Relaxed structures: Fm-3m Al(111) on Fm-3m Cs2PbCl6(111)

7 cells of Al(111) on 1 of Cs2PbCl6(111), with [12-3] along [10-1]; the film is strained by −1.4% and −1.4% in the plane and +1.3% along its normal. The learned potential PET-MAD placed the film on the substrate, for up to three pairs of terminations. DFT then relaxed up to 6 Å on each side of the interface, with the rest of the substrate held and the rest of the film rigid, and the same atoms of each slab alone.

The interface (Al42Cl24Cs8Pb4), relaxed in r2SCAN+rVV10:
78
Lattice="7.3373 0 0 -3.6687 6.3543 0 0 0 50.4" pbc="T T F"
Cl 1.806 1.052 6.916
Cl 5.523 1.052 6.922
Cl 3.66 4.272 6.914
Cs 0 4.238 7.002
Pb -0.001 0.006 8.353
Cl -1.884 5.326 9.848
Cl 1.88 5.327 9.847
Cl -0.002 2.07 9.852
Cs 3.668 2.123 9.925
Cs 0 0 12.914
Cl 3.669 0.041 12.942
Cl 1.87 3.157 12.942
Cl 5.468 3.157 12.942
Pb 3.669 2.118 14.411
Cl 1.87 1.079 15.88
Cl 5.468 1.079 15.88
Cs 0 4.236 15.909
Cl 3.669 4.195 15.88
Cs 3.669 2.118 18.905
Cl 0 2.159 18.933
Cl -1.799 5.275 18.933
Cl 1.799 5.275 18.933
Pb 0 4.236 20.402
Cs 0 0 21.9
Cl -1.799 3.198 21.871
Cl 1.799 3.198 21.871
Cl 0 6.314 21.871
Cs -0.004 4.246 24.713
Cl 1.841 1.071 25.144
Cl 5.487 1.091 25.145
Cl 3.649 4.24 25.129
Pb 7.327 0.011 26.642
Cs 3.66 2.145 27.804
Cl 0.461 2.27 29.096
Cl -1.982 4.844 29.132
Cl 1.468 5.667 29.114
Al 0.521 2.696 31.304
Al -1.633 4.569 31.34
Al 1.065 5.503 31.323
Al 7.319 0.03 31.92
Al 2.626 0.888 31.889
Al 5.249 1.872 31.877
Al 3.08 3.656 31.882
Al -0.029 4.28 33.971
Al 2.047 2.465 34.15
Al 4.7 3.382 34.141
Al 4.171 0.634 34.153
Al -0.533 1.58 34.156
Al 2.551 5.188 34.15
Al -2.116 6.058 34.159
Al 5.729 0.343 36.467
Al 1.013 1.251 36.467
Al 3.633 2.159 36.467
Al -1.084 3.067 36.467
Al 1.537 3.974 36.467
Al 4.157 4.882 36.467
Al -0.56 5.79 36.467
Al 7.302 0.041 38.794
Al 2.585 0.948 38.794
Al 5.205 1.856 38.794
Al 0.489 2.764 38.794
Al 3.109 3.672 38.794
Al -1.608 4.579 38.794
Al 1.013 5.487 38.794
Al 4.161 0.641 41.114
Al -0.555 1.549 41.114
Al 2.065 2.457 41.114
Al 4.685 3.364 41.114
Al -0.031 4.272 41.114
Al 2.589 5.18 41.114
Al -2.128 6.088 41.114
Al 5.732 0.332 43.453
Al 1.015 1.239 43.453
Al 3.635 2.147 43.453
Al -1.081 3.055 43.453
Al 1.539 3.962 43.453
Al 4.16 4.87 43.453
Al -0.557 5.778 43.453

The strained slab of Fm-3m Al(111) alone (Al42), relaxed in r2SCAN+rVV10:
42
Lattice="7.3373 0 0 -3.6687 6.3543 0 0 0 25.6" pbc="T T F"
Al 7.314 0.034 6.978
Al 2.597 0.942 6.978
Al 5.218 1.85 6.978
Al 0.501 2.758 6.978
Al 3.121 3.665 6.978
Al -1.596 4.573 6.978
Al 1.025 5.481 6.978
Al 4.173 0.637 9.317
Al -0.544 1.544 9.317
Al 2.077 2.452 9.317
Al 4.697 3.36 9.317
Al -0.02 4.268 9.317
Al 2.601 5.175 9.317
Al -2.116 6.083 9.317
Al 5.743 0.336 11.637
Al 1.026 1.244 11.637
Al 3.647 2.152 11.637
Al -1.07 3.059 11.637
Al 1.551 3.967 11.637
Al 4.171 4.875 11.637
Al -0.546 5.783 11.637
Al 7.315 0.034 13.964
Al 2.599 0.941 13.964
Al 5.219 1.849 13.964
Al 0.502 2.757 13.964
Al 3.123 3.665 13.964
Al -1.594 4.572 13.964
Al 1.026 5.48 13.964
Al 4.175 0.634 16.284
Al -0.542 1.542 16.284
Al 2.079 2.45 16.284
Al 4.699 3.357 16.284
Al -0.018 4.265 16.284
Al 2.603 5.173 16.284
Al -2.114 6.08 16.284
Al 5.746 0.324 18.622
Al 1.029 1.232 18.622
Al 3.649 2.14 18.622
Al -1.068 3.048 18.622
Al 1.553 3.955 18.622
Al 4.173 4.863 18.622
Al -0.543 5.771 18.622
